Relaxed point defects in TiSi9N16Ge2 (Pm)

Each is one defect in a periodic cell, named by the atoms that it adds and removes. Nearby atoms may have rearranged, and its site needn't be the most stable one. Unless it was free, the lattice is the bulk crystal's, which may come from another functional.

One interstitial Ge atom (Ge9N64Si36Ti4, charge +2), loosely relaxed in r2SCAN:
113
Lattice="3.8757 5.908 -6.6696 3.8757 -5.908 -6.6696 -11.7281 0 -6.6543" pbc="T T T"
Si -3.601 0.004 -17.348
N -3.614 0.004 -15.645
N 3.732 0.004 -15.565
N -0.956 0.003 -15.53
N -6.697 -1.375 -15.154
Ti -5.379 0 -15.107
N -6.701 1.378 -15.147
Ti -5.572 -2.937 -14.887
Si 2.141 0.004 -14.885
Ti -5.574 2.943 -14.885
Si -2.416 -2.947 -14.505
Si -2.332 0.004 -14.492
Si 5.066 0.004 -14.489
Si -2.417 2.955 -14.505
N -2.415 -1.469 -13.553
Ge -7.56 0.01 -13.634
N -2.416 1.478 -13.552
N -5.373 0.004 -13.084
N 2.271 0.003 -13.144
N -5.297 -2.946 -13.017
N -5.297 2.953 -13.017
Si 2.299 -1.475 -12.215
Si 2.299 1.481 -12.215
Si -5.28 -4.429 -12.115
Si -5.278 -1.483 -12.102
Si -5.277 1.489 -12.101
Si -5.28 4.436 -12.114
Si -2.287 -4.424 -11.807
Si -2.283 -1.473 -11.806
Ge 5.463 -1.471 -11.756
Si -2.283 1.481 -11.806
Ge 5.463 1.478 -11.758
Si -2.287 4.431 -11.807
N -1.459 0.004 -11.36
N -1.465 -2.945 -11.346
N -1.465 2.953 -11.346
N -6.772 -4.413 -11.207
N -6.778 -1.463 -11.182
N 3.715 -1.467 -11.195
N -6.778 1.47 -11.183
N 3.715 1.471 -11.195
N -6.772 4.42 -11.207
N -3.883 -4.418 -11.102
N -3.887 -1.452 -11.105
N 0.946 -1.472 -11.1
N 6.381 0.004 -11.062
N -3.886 1.459 -11.104
N 0.946 1.48 -11.1
N -3.883 4.424 -11.102
Si -7.541 -2.953 -10.629
Si 0.112 -2.951 -10.61
Si -7.546 0.003 -10.58
Si 0.111 0.004 -10.622
Si -7.541 2.961 -10.629
Si 0.112 2.959 -10.61
Si -4.084 -4.42 -9.383
Si -4.106 -1.471 -9.376
Ge 3.39 -1.497 -9.428
Si -4.105 1.478 -9.374
Ge 3.389 1.503 -9.429
Si -4.083 4.427 -9.382
N -7.66 -2.975 -8.912
N -4.903 -2.951 -8.89
N -0.142 -2.939 -8.884
N -7.624 0.006 -8.887
N -4.894 0.004 -8.875
N -0.161 0.005 -8.897
N -0.14 2.948 -8.883
N -7.658 2.984 -8.912
N -4.901 2.958 -8.889
N 2.575 -2.958 -8.796
N 2.574 0.003 -8.788
N 2.575 2.965 -8.798
N -2.521 -4.419 -8.664
N -10.444 -1.495 -8.685
N -2.54 -1.474 -8.659
N -10.443 1.5 -8.686
N -2.539 1.482 -8.658
N -2.52 4.426 -8.664
Si -1.733 -2.945 -8.207
Ti -9.421 0.003 -8.239
Si -1.752 0.003 -8.205
Si -1.732 2.953 -8.207
Si 1.192 -2.949 -7.805
Si -6.276 0.004 -7.816
Si 1.145 0.004 -7.803
Si 1.193 2.957 -7.804
N 1.268 -4.433 -6.899
N -6.292 -1.48 -6.883
N 1.282 -1.466 -6.888
N -6.291 1.489 -6.883
N 1.284 1.474 -6.888
N 1.269 4.441 -6.898
N -1.598 -2.947 -6.468
N -1.594 0.003 -6.467
N -1.597 2.953 -6.468
N -9.176 0.003 -6.346
Si -1.581 -1.473 -5.525
Si -1.581 1.479 -5.525
Ge 1.553 -1.472 -5.048
Ge 1.554 1.479 -5.046
N -5.346 0.004 -4.685
N 2.513 -2.956 -4.512
N -0.188 -1.48 -4.493
N 2.496 0.003 -4.453
N -0.188 1.485 -4.492
N 2.513 2.963 -4.51
N -2.953 -1.473 -4.443
N -2.953 1.48 -4.443
Si -3.771 0.004 -3.951
Ge -0.436 -1.467 -2.689
Ge -0.436 1.474 -2.689
N -1.28 0.004 -2.104

One interstitial Ge atom (Ge9N64Si36Ti4, charge +3, atomic moments summing to 0.8 μB), relaxed in r2SCAN:
113
Lattice="3.8757 5.908 -6.6696 3.8757 -5.908 -6.6696 -11.7281 0 -6.6543" pbc="T T T"
Si -3.594 -0.005 -17.313
N -0.921 -0.009 -15.614
N -3.645 0.018 -15.538
N 3.733 0.005 -15.525
Ti -5.711 -0.037 -15.288
Ti -5.711 2.992 -15.291
Ti -5.56 -2.956 -14.898
Si 2.142 -0.009 -14.873
Si -2.394 -2.971 -14.527
Si -2.203 -0.127 -14.547
Si 5.055 0.014 -14.43
Ge -4.161 1.478 -14.21
N -2.319 -1.503 -13.555
N -2.394 1.478 -13.577
N 2.224 -0.007 -13.138
N -5.279 0.079 -13.119
N -5.278 2.872 -13.118
N -5.287 -2.945 -13.018
Si -5.258 -1.45 -12.166
Si 2.277 -1.477 -12.194
Si 2.261 1.477 -12.223
Si -5.258 4.404 -12.166
Si -5.263 -4.431 -12.135
Si -5.396 1.476 -12.036
Si -2.249 -4.431 -11.825
Si -2.244 -1.487 -11.802
Si -2.244 4.442 -11.802
Ge 5.412 -1.484 -11.702
Si -2.283 1.477 -11.697
Ge 5.408 1.477 -11.663
N -1.448 0.008 -11.353
N -1.448 2.946 -11.354
N -1.449 -2.958 -11.335
N -6.755 -4.431 -11.194
N -6.744 -1.46 -11.198
N 3.666 -1.463 -11.155
N -3.859 -1.44 -11.154
N 3.645 1.475 -11.189
N -6.745 4.414 -11.199
N -3.859 4.393 -11.154
N -3.854 -4.432 -11.144
N 0.927 -1.477 -11.078
N -6.824 1.477 -11.136
N -3.917 1.477 -11.114
N 0.934 1.477 -11.074
N 6.366 -0.008 -10.969
Si 0.125 -2.96 -10.577
Si -7.469 -2.948 -10.643
Si -7.566 -0.014 -10.616
Si 0.125 -0.002 -10.573
Si -7.566 2.968 -10.616
Si 0.125 2.957 -10.573
Si -4.018 -4.431 -9.443
Ge 3.325 -1.494 -9.371
Si -4.046 -1.437 -9.438
Si -4.103 1.477 -9.377
Ge 3.246 1.477 -9.42
Si -4.046 4.391 -9.437
N -7.52 -2.97 -8.869
N -0.143 -2.956 -8.855
N -4.797 -2.944 -8.945
N -7.635 -0.049 -8.908
N -4.892 -0.002 -8.919
N -0.166 0.003 -8.861
N -7.635 3.004 -8.908
N -4.892 2.956 -8.918
N -0.165 2.953 -8.862
N 2.546 -2.979 -8.762
N 2.514 -0.015 -8.765
N 4.992 1.478 -8.82
N 2.515 2.971 -8.765
N -2.509 -4.431 -8.667
N -2.52 -1.464 -8.677
N 5.03 -1.539 -8.662
N -10.442 1.478 -8.673
N -2.543 1.477 -8.669
N -2.52 4.418 -8.677
Si -1.734 -2.945 -8.204
Ti -9.435 0.004 -8.228
Si -1.746 0.007 -8.185
Si -1.746 2.947 -8.185
Si -6.079 -2.826 -7.877
Si -6.269 0.018 -7.858
Si 1.18 -2.965 -7.76
Si 1.149 -0.005 -7.758
Si 1.15 2.962 -7.758
N -6.195 -1.449 -6.885
N -6.26 1.478 -6.905
N 1.218 1.478 -6.863
N 1.281 -4.43 -6.82
N 1.244 -1.492 -6.849
N 1.244 4.448 -6.849
N -1.651 -2.948 -6.469
N -1.626 0.003 -6.45
N -1.626 2.95 -6.451
N -9.162 -0.01 -6.348
Si -1.599 -1.478 -5.524
Si -1.579 1.477 -5.502
Ge 1.537 -1.47 -5.032
Ge 1.554 1.477 -5.05
N -5.325 0.005 -4.665
N -0.209 -1.494 -4.485
N 2.51 -0.007 -4.511
N -0.185 1.475 -4.47
N 2.51 2.961 -4.511
N -2.948 -1.477 -4.408
N -2.944 1.477 -4.412
N 2.491 -2.946 -4.299
Si -3.751 0.007 -3.908
Ge -0.55 -1.457 -2.701
Ge -0.443 1.479 -2.668
N -1.329 0.028 -2.092
N 1.155 -1.413 -1.992

One interstitial Ge atom (Ge9N64Si36Ti4, charge +1, atomic moments summing to 0.8 μB), loosely relaxed in r2SCAN:
113
Lattice="3.8757 5.908 -6.6696 3.8757 -5.908 -6.6696 -11.7281 0 -6.6543" pbc="T T T"
Si -3.562 0.004 -17.356
N -3.533 0.009 -15.668
N 3.736 0.006 -15.566
N -0.924 0.005 -15.51
Ti -5.357 -0.033 -15.317
N -6.759 -1.399 -15.158
N -6.775 1.374 -15.037
Si 2.146 0.006 -14.88
Ti -5.598 2.897 -14.861
Ti -5.584 -2.887 -14.849
Si -2.428 -2.935 -14.51
Si -2.317 0.007 -14.488
Si 5.075 0.002 -14.494
Si -2.43 2.95 -14.506
Ge -7.43 0.016 -13.634
N -2.399 -1.467 -13.545
N -2.4 1.48 -13.545
N -5.403 0.001 -13.088
N 2.276 0.006 -13.14
N -5.285 -2.935 -12.993
N -5.276 2.949 -13.007
Si 2.298 -1.476 -12.214
Si 2.305 1.481 -12.2
Si -5.272 -4.424 -12.118
Si -5.28 -1.46 -12.1
Si -5.283 1.471 -12.111
Si -5.269 4.435 -12.123
Si -2.289 -4.419 -11.807
Si -2.286 -1.47 -11.801
Ge 5.458 -1.477 -11.756
Si -2.287 1.481 -11.801
Ge 5.464 1.476 -11.754
Si -2.287 4.433 -11.807
N -1.463 0.006 -11.351
N -1.469 -2.945 -11.339
N -1.469 2.956 -11.339
N -6.766 -4.404 -11.223
N 3.709 -1.477 -11.201
N -6.771 1.475 -11.163
N 3.721 1.473 -11.179
N -6.762 4.415 -11.228
N -3.88 -4.42 -11.096
N -6.767 -1.466 -11.149
N 0.933 -1.474 -11.112
N -3.885 -1.447 -11.097
N 6.395 -0.002 -11.057
N -3.89 1.457 -11.103
N 0.933 1.482 -11.112
N -3.879 4.429 -11.098
Si -7.537 -2.953 -10.616
Si 0.111 -2.95 -10.609
Si -7.544 0.005 -10.578
Si 0.11 0.005 -10.614
Si -7.539 2.964 -10.628
Si 0.112 2.959 -10.61
Si -4.079 -4.418 -9.376
Si -4.112 -1.472 -9.372
Ge 3.369 -1.494 -9.427
Si -4.113 1.48 -9.377
Ge 3.39 1.491 -9.399
Si -4.078 4.428 -9.378
N -7.673 -2.984 -8.904
N -4.907 -2.953 -8.886
N -0.149 -2.938 -8.883
N -7.629 0.015 -8.883
N -4.899 0.005 -8.87
N -0.179 0.002 -8.893
N 2.497 0 -8.878
N -0.148 2.946 -8.884
N -7.67 3.008 -8.915
N -4.905 2.963 -8.887
N 2.54 -2.97 -8.833
N 2.541 2.969 -8.838
N -2.515 -4.416 -8.659
N -10.45 -1.516 -8.661
N -10.441 1.516 -8.66
N -2.549 1.482 -8.653
N -2.514 4.426 -8.66
N -2.551 -1.476 -8.643
Si -1.734 -2.942 -8.199
Ti -9.431 0.002 -8.244
Si -1.761 0.004 -8.198
Si -1.734 2.949 -8.205
Si 1.188 -2.953 -7.808
Si -6.285 0.008 -7.815
Si 1.15 0 -7.817
Si 1.191 2.955 -7.81
N 1.272 -4.437 -6.898
N -6.292 -1.479 -6.882
N 1.27 -1.47 -6.896
N -6.294 1.496 -6.883
N 1.275 1.471 -6.898
N 1.273 4.441 -6.903
N -1.59 -2.948 -6.46
N -1.598 0.004 -6.46
N -1.6 2.951 -6.467
N -9.162 0.007 -6.349
Si -1.574 -1.472 -5.519
Si -1.574 1.48 -5.518
Ge 1.564 -1.472 -5.06
Ge 1.564 1.474 -5.061
N -5.345 0.007 -4.687
N 2.52 -2.958 -4.518
N -0.178 -1.476 -4.493
N -0.178 1.484 -4.492
N 2.528 2.959 -4.544
N -2.955 -1.472 -4.446
N 2.486 0.001 -4.428
N -2.955 1.481 -4.446
Si -3.77 0.005 -3.954
Ge -0.431 -1.474 -2.688
Ge -0.421 1.48 -2.683
N -1.276 0.004 -2.114

N in place of one Ti atom (Ge8N65Si36Ti3, charge +1), loosely relaxed in r2SCAN:
112
Lattice="3.8757 5.908 -6.6696 3.8757 -5.908 -6.6696 -11.7281 0 -6.6543" pbc="T T T"
Si -3.674 -0.001 -17.242
N -3.822 -0.002 -15.596
N -1.005 0 -15.559
N 3.753 0.001 -15.566
Ti -5.467 -2.799 -14.945
N -6.663 -1.163 -14.903
Si 2.162 0 -14.863
N -6.66 1.161 -14.907
Ti -5.468 2.801 -14.944
Si -2.494 -0.001 -14.596
Si -2.38 -2.955 -14.521
Si 5.092 0.001 -14.488
Si -2.38 2.955 -14.521
N -6.338 -0.001 -14.351
N -2.418 -1.475 -13.59
N -2.417 1.475 -13.59
N -5.54 0 -13.232
N -5.281 -2.98 -13.073
N 2.321 -0.001 -13.112
N -5.281 2.977 -13.072
Si -5.326 -1.531 -12.17
Si 2.337 -1.48 -12.171
Si -5.325 1.529 -12.169
Si 2.337 1.479 -12.17
Si -5.298 -4.45 -12.127
Si -5.298 4.448 -12.127
Si -2.288 -1.469 -11.86
Si -2.288 1.468 -11.86
Si -2.288 -4.431 -11.825
Ge 5.484 -1.464 -11.778
Ge 5.484 1.463 -11.778
Si -2.287 4.43 -11.825
N -1.475 -2.943 -11.363
N -1.466 -0.001 -11.37
N -1.474 2.942 -11.363
N 6.452 0 -11.324
N -6.759 -4.427 -11.194
N -6.778 -1.475 -11.233
N -3.92 -1.426 -11.182
N -3.919 1.423 -11.182
N -6.779 1.474 -11.233
N -6.759 4.426 -11.194
N -3.882 -4.424 -11.122
N 0.944 -1.478 -11.105
N 3.75 -1.479 -11.116
N 0.943 1.477 -11.105
N 3.75 1.475 -11.116
N -3.882 4.421 -11.122
Si -7.533 -0.001 -10.651
Si -7.515 -2.968 -10.649
Si 0.104 -2.95 -10.626
Si 0.109 0 -10.616
Si 0.105 2.95 -10.627
Si -7.515 2.967 -10.65
Si -4.092 -4.444 -9.392
Si -4.105 -1.475 -9.428
Si -4.105 1.474 -9.428
Si -4.092 4.443 -9.392
Ge 3.428 -1.429 -9.324
Ge 3.429 1.428 -9.324
N -4.876 -2.953 -8.916
N -7.594 -2.905 -8.937
N -0.13 -2.941 -8.899
N -7.605 -0.001 -8.942
N -4.886 -0.001 -8.92
N -0.175 0.001 -8.891
N -7.595 2.903 -8.937
N -0.131 2.942 -8.899
N -4.876 2.952 -8.916
N 2.489 0 -8.822
N -2.521 -4.435 -8.655
N 2.665 -2.936 -8.712
N -10.343 -1.586 -8.719
N -2.544 -1.485 -8.681
N -2.544 1.484 -8.68
N -10.343 1.587 -8.72
N 2.665 2.936 -8.712
N -2.52 4.435 -8.654
Ti -9.388 0.001 -8.279
Si -1.727 -2.955 -8.205
Si -1.762 -0.001 -8.211
Si -1.727 2.955 -8.205
Si -6.265 0 -7.852
Si 1.201 -2.945 -7.81
Si 1.134 0 -7.784
Si 1.201 2.945 -7.81
N 1.227 -4.423 -6.912
N -6.256 -1.474 -6.901
N 1.241 -1.477 -6.883
N -6.256 1.474 -6.901
N 1.24 1.478 -6.883
N 1.226 4.424 -6.912
N -1.577 -2.955 -6.456
N -1.603 -0.001 -6.466
N -1.577 2.953 -6.456
N -9.17 -0.001 -6.384
Si -1.563 -1.476 -5.514
Si -1.563 1.474 -5.514
Ge 1.57 -1.487 -5.056
Ge 1.569 1.486 -5.057
N -5.342 0 -4.686
N 2.517 -2.974 -4.484
N -0.174 -1.475 -4.474
N 2.532 0 -4.546
N -0.174 1.472 -4.474
N 2.517 2.973 -4.484
N -2.946 -1.48 -4.439
N -2.946 1.48 -4.439
Si -3.768 0 -3.952
Ge -0.366 -1.489 -2.657
Ge -0.366 1.489 -2.657
N -1.201 0 -2.045

N in place of one Ti atom (Ge8N65Si36Ti3, charge -1), loosely relaxed in r2SCAN:
112
Lattice="3.8757 5.908 -6.6696 3.8757 -5.908 -6.6696 -11.7281 0 -6.6543" pbc="T T T"
Si -3.658 -0.004 -17.249
N -3.711 -0.009 -15.624
N 3.759 -0.003 -15.581
N -0.971 -0.003 -15.471
N -6.649 -1.158 -15.375
N -6.653 1.155 -15.376
N -6.117 0.001 -15.094
Ti -5.505 -2.727 -14.852
Si 2.157 -0.004 -14.904
Ti -5.509 2.728 -14.853
Si -2.422 -2.941 -14.476
Si -2.5 -0.004 -14.526
Si 5.109 -0.002 -14.51
Si -2.423 2.934 -14.476
N -2.421 -1.482 -13.527
N -2.422 1.475 -13.528
N 2.266 -0.005 -13.163
N -5.305 -2.927 -12.994
N -5.304 2.919 -12.995
N -5.288 -0.005 -12.889
Si 2.299 -1.481 -12.227
Si 2.299 1.471 -12.228
Si -5.312 -4.421 -12.102
Si -5.296 -1.418 -12.075
Si -5.296 1.409 -12.077
Si -5.312 4.414 -12.104
Si -2.311 -4.433 -11.794
Si -2.316 -1.479 -11.797
Ge 5.472 -1.467 -11.783
Si -2.316 1.472 -11.797
Ge 5.472 1.461 -11.784
Si -2.311 4.425 -11.795
N -1.471 -2.961 -11.344
N -1.48 -0.003 -11.336
N 6.453 -0.003 -11.344
N -1.47 2.953 -11.346
N -6.772 -4.423 -11.179
N 3.701 -1.479 -11.216
N 3.7 1.466 -11.217
N -6.772 4.416 -11.182
N -3.898 -4.439 -11.084
N -6.771 -1.5 -11.107
N 0.927 -1.48 -11.128
N -6.771 1.493 -11.109
N 0.928 1.472 -11.128
N -3.899 4.43 -11.084
N -3.877 -1.522 -11.049
N -3.878 1.514 -11.049
Si -7.529 -2.973 -10.605
Si 0.104 -2.957 -10.633
Si -7.514 -0.003 -10.613
Si 0.093 -0.004 -10.617
Si -7.529 2.966 -10.606
Si 0.104 2.95 -10.633
Si -4.11 -4.447 -9.355
Si -4.111 -1.491 -9.353
Ge 3.371 -1.443 -9.432
Ge 3.367 1.438 -9.435
Si -4.111 1.483 -9.353
Si -4.11 4.439 -9.355
N -7.647 -2.966 -8.886
N -0.129 -2.94 -8.906
N -7.639 -0.004 -8.895
N -0.182 -0.003 -8.89
N 2.454 -0.003 -8.878
N -0.129 2.935 -8.906
N -7.645 2.956 -8.887
N -4.889 -2.967 -8.833
N 2.628 -2.945 -8.773
N -4.886 -0.004 -8.839
N 2.628 2.942 -8.775
N -4.888 2.96 -8.832
N -2.507 -4.427 -8.675
N -10.346 -1.599 -8.665
N -10.346 1.602 -8.666
N -2.508 4.419 -8.676
N -2.54 -1.482 -8.627
N -2.54 1.474 -8.627
Si -1.723 -2.952 -8.215
Ti -9.416 0.002 -8.222
Si -1.757 -0.004 -8.189
Si -1.723 2.944 -8.215
Si 1.207 -2.949 -7.824
Si -6.299 -0.003 -7.818
Si 1.143 -0.002 -7.805
Si 1.207 2.945 -7.825
N 1.244 -4.429 -6.935
N -6.299 -1.48 -6.867
N 1.244 -1.478 -6.899
N -6.298 1.475 -6.866
N 1.244 1.474 -6.899
N 1.245 4.425 -6.935
N -1.591 -2.951 -6.473
N -1.59 2.942 -6.473
N -1.578 -0.004 -6.449
N -9.183 -0.003 -6.335
Si -1.546 -1.483 -5.511
Si -1.546 1.475 -5.51
Ge 1.593 -1.485 -5.068
Ge 1.593 1.48 -5.068
N -5.348 -0.004 -4.675
N 2.549 -0.003 -4.554
N 2.53 -2.976 -4.542
N -0.156 -1.488 -4.479
N -0.155 1.476 -4.478
N 2.532 2.97 -4.546
N -2.939 -1.482 -4.449
N -2.939 1.475 -4.448
Si -3.765 -0.004 -3.965
Ge -0.334 -1.498 -2.654
Ge -0.334 1.494 -2.653
N -1.2 -0.002 -2.088

N in place of one Ti atom (Ge8N65Si36Ti3, charge -3), loosely relaxed in r2SCAN:
112
Lattice="3.8757 5.908 -6.6696 3.8757 -5.908 -6.6696 -11.7281 0 -6.6543" pbc="T T T"
Si -3.765 0.018 -17.131
N 3.732 -0.01 -15.565
N -1.046 -0.011 -15.502
N -6.507 -1.465 -15.426
N -3.885 0.053 -15.344
Ti -5.6 -2.876 -14.91
Si 2.135 -0.022 -14.91
Ti -5.483 2.517 -14.919
Si -2.454 -2.965 -14.492
Si 5.095 0.015 -14.457
N -4.982 0.585 -14.467
Si -2.451 2.962 -14.51
Si -2.426 0.009 -14.429
N -2.399 -1.496 -13.519
N -2.378 1.506 -13.511
N 2.156 -0.042 -13.186
N -5.032 0.074 -13.086
N -5.338 -2.976 -12.976
N -5.378 2.961 -12.944
Si 2.195 1.454 -12.287
Si -5.283 -1.452 -12.207
Si 2.307 -1.482 -12.189
Si -5.348 -4.437 -12.068
Si -5.257 1.508 -12.08
Si -5.381 4.429 -12.066
Si -2.322 -4.439 -11.786
Si -2.32 -1.487 -11.783
Si -2.309 1.488 -11.773
Si -2.343 4.432 -11.788
Ge 5.457 -1.462 -11.737
Ge 5.401 1.513 -11.52
N 6.476 -0.002 -11.363
N -1.49 -2.965 -11.326
N -1.5 -0.007 -11.338
N 3.54 1.387 -11.32
N -1.499 2.972 -11.322
N 3.692 -1.497 -11.174
N -6.709 -1.42 -11.186
N 0.842 1.472 -11.167
N -3.909 -4.437 -11.074
N -3.914 -1.467 -11.1
N 0.898 -1.482 -11.132
N -6.733 1.465 -11.137
N -3.93 4.435 -11.075
N -6.749 -4.452 -11.035
N -3.878 1.499 -11.029
N -6.772 4.471 -11
Si -7.508 -2.917 -10.679
Si 0.106 -2.962 -10.61
Si -7.524 0.006 -10.615
Si 0.081 -0.01 -10.629
Si -7.534 2.95 -10.595
Si 0.089 2.958 -10.618
N 5.195 1.765 -9.56
Ge 3.427 1.471 -9.498
Si -4.133 -4.436 -9.364
Si -4.125 -1.473 -9.385
Si -4.133 4.417 -9.363
Ge 3.535 -1.483 -9.32
Si -4.106 1.474 -9.327
N -7.635 -2.926 -8.954
N -0.158 -2.967 -8.897
N -7.636 -0.022 -8.915
N -0.152 0.003 -8.91
N -7.636 2.93 -8.9
N -0.16 2.948 -8.898
N 2.555 -2.962 -8.835
N -4.889 -2.948 -8.842
N -4.888 -0.002 -8.828
N 2.614 0.004 -8.787
N -4.888 2.942 -8.812
N 2.564 2.934 -8.826
N -2.547 -4.444 -8.674
N -2.536 -1.473 -8.692
N -10.432 1.438 -8.69
N -2.541 4.409 -8.691
N -2.533 1.462 -8.622
N -10.386 -1.58 -8.543
Si -1.747 -2.955 -8.232
Ti -9.446 -0.07 -8.179
Si -1.727 -0.014 -8.196
Si -1.737 2.946 -8.199
Si 1.202 -2.993 -7.799
Si -6.328 -0.005 -7.83
Si 1.209 -0.001 -7.843
Si 1.201 2.958 -7.825
N 1.228 -4.438 -6.868
N -6.316 -1.477 -6.865
N 1.191 -1.471 -6.942
N -6.306 1.466 -6.858
N 1.207 1.473 -6.92
N 1.221 4.421 -6.907
N -1.684 -2.945 -6.5
N -1.599 -0.022 -6.456
N -1.621 2.943 -6.463
N -9.22 -0.005 -6.277
Si -1.536 -1.503 -5.501
Si -1.556 1.464 -5.517
Ge 1.621 -1.483 -5.139
Ge 1.579 1.478 -5.096
N 2.706 -2.917 -4.87
N -5.364 -0.008 -4.663
N 2.565 0.007 -4.606
N 2.579 2.946 -4.634
N -2.955 -1.487 -4.457
N -0.126 -1.531 -4.485
N -2.965 1.467 -4.465
N -0.169 1.454 -4.496
Si -3.766 -0.012 -3.944
Ge -0.409 1.459 -2.665
Ge -0.313 -1.529 -2.631
N -1.287 -0.043 -2.15

N in place of one Ti atom (Ge8N65Si36Ti3, charge +2, atomic moments summing to 0.7 μB), loosely relaxed in r2SCAN:
112
Lattice="3.8757 5.908 -6.6696 3.8757 -5.908 -6.6696 -11.7281 0 -6.6543" pbc="T T T"
Si -3.664 -0.001 -17.337
N -3.754 0 -15.604
N -0.983 -0.001 -15.567
N 3.752 0.001 -15.569
Ti -5.51 -2.823 -14.928
N -6.639 -1.159 -14.918
Si 2.166 -0.001 -14.864
N -6.637 1.158 -14.921
Ti -5.51 2.824 -14.928
Si -2.375 -2.951 -14.523
Si -2.383 0 -14.535
Si 5.085 0 -14.489
Si -2.375 2.951 -14.523
N -6.306 0 -14.364
N -2.408 -1.475 -13.583
N -2.407 1.475 -13.583
N -5.531 -0.001 -13.227
N -5.294 -2.978 -13.064
N 2.318 -0.001 -13.115
N -5.294 2.976 -13.063
Si -5.328 -1.53 -12.158
Si 2.332 -1.481 -12.175
Si -5.328 1.528 -12.158
Si 2.332 1.479 -12.175
Si -5.286 -4.452 -12.131
Si -5.286 4.451 -12.131
Si -2.281 -4.43 -11.831
Si -2.286 -1.468 -11.84
Ge 5.47 -1.469 -11.78
Si -2.286 1.467 -11.84
Ge 5.47 1.467 -11.78
Si -2.281 4.429 -11.831
N -1.472 -2.943 -11.367
N -1.464 0 -11.364
N -1.472 2.942 -11.367
N 6.437 -0.001 -11.296
N -6.758 -4.426 -11.196
N -6.782 -1.477 -11.22
N -3.92 -1.426 -11.178
N -3.92 1.424 -11.178
N -6.782 1.476 -11.22
N -6.758 4.425 -11.196
N -3.878 -4.424 -11.127
N 0.946 -1.478 -11.102
N 3.745 -1.476 -11.118
N 0.946 1.476 -11.102
N 3.746 1.472 -11.118
N -3.878 4.421 -11.127
Si -7.53 -2.966 -10.656
Si -7.53 2.965 -10.656
Si 0.109 -2.95 -10.624
Si -7.545 0 -10.649
Si 0.116 0 -10.611
Si 0.109 2.95 -10.625
Si -4.074 -4.434 -9.4
Si -4.102 -1.473 -9.422
Si -4.102 1.472 -9.422
Si -4.074 4.433 -9.4
Ge 3.42 -1.429 -9.331
Ge 3.42 1.429 -9.331
N -7.608 -3.02 -8.933
N -4.88 -2.954 -8.921
N -0.128 -2.941 -8.898
N -7.616 0.001 -8.937
N -4.89 -0.001 -8.918
N -0.172 0 -8.889
N -0.127 2.942 -8.899
N -7.608 3.021 -8.934
N -4.88 2.953 -8.921
N 2.5 0 -8.807
N -2.515 -4.434 -8.658
N 2.67 -2.934 -8.704
N -10.363 -1.577 -8.714
N -2.543 -1.485 -8.683
N -2.543 1.484 -8.683
N -10.363 1.577 -8.715
N 2.671 2.934 -8.704
N -2.515 4.433 -8.658
Ti -9.405 0 -8.282
Si -1.722 -2.954 -8.205
Si -1.76 -0.001 -8.211
Si -1.722 2.953 -8.205
Si -6.267 0 -7.854
Si 1.2 -2.943 -7.807
Si 1.134 0 -7.781
Si 1.201 2.944 -7.807
N 1.229 -4.424 -6.911
N -6.27 -1.48 -6.91
N 1.241 -1.477 -6.881
N -6.27 1.48 -6.91
N 1.241 1.477 -6.881
N 1.229 4.425 -6.911
N -1.579 -2.956 -6.458
N -1.605 -0.001 -6.468
N -1.579 2.954 -6.458
N -9.174 -0.001 -6.387
Si -1.568 -1.476 -5.519
Si -1.568 1.474 -5.519
Ge 1.562 -1.484 -5.059
Ge 1.562 1.484 -5.059
N -5.338 0 -4.701
N 2.509 -2.973 -4.481
N -0.178 -1.477 -4.478
N 2.521 0 -4.531
N -0.178 1.474 -4.478
N 2.509 2.972 -4.481
N -2.945 -1.481 -4.438
N -2.945 1.48 -4.438
Si -3.766 0 -3.955
Ge -0.388 -1.487 -2.668
Ge -0.388 1.487 -2.668
N -1.209 0 -2.046
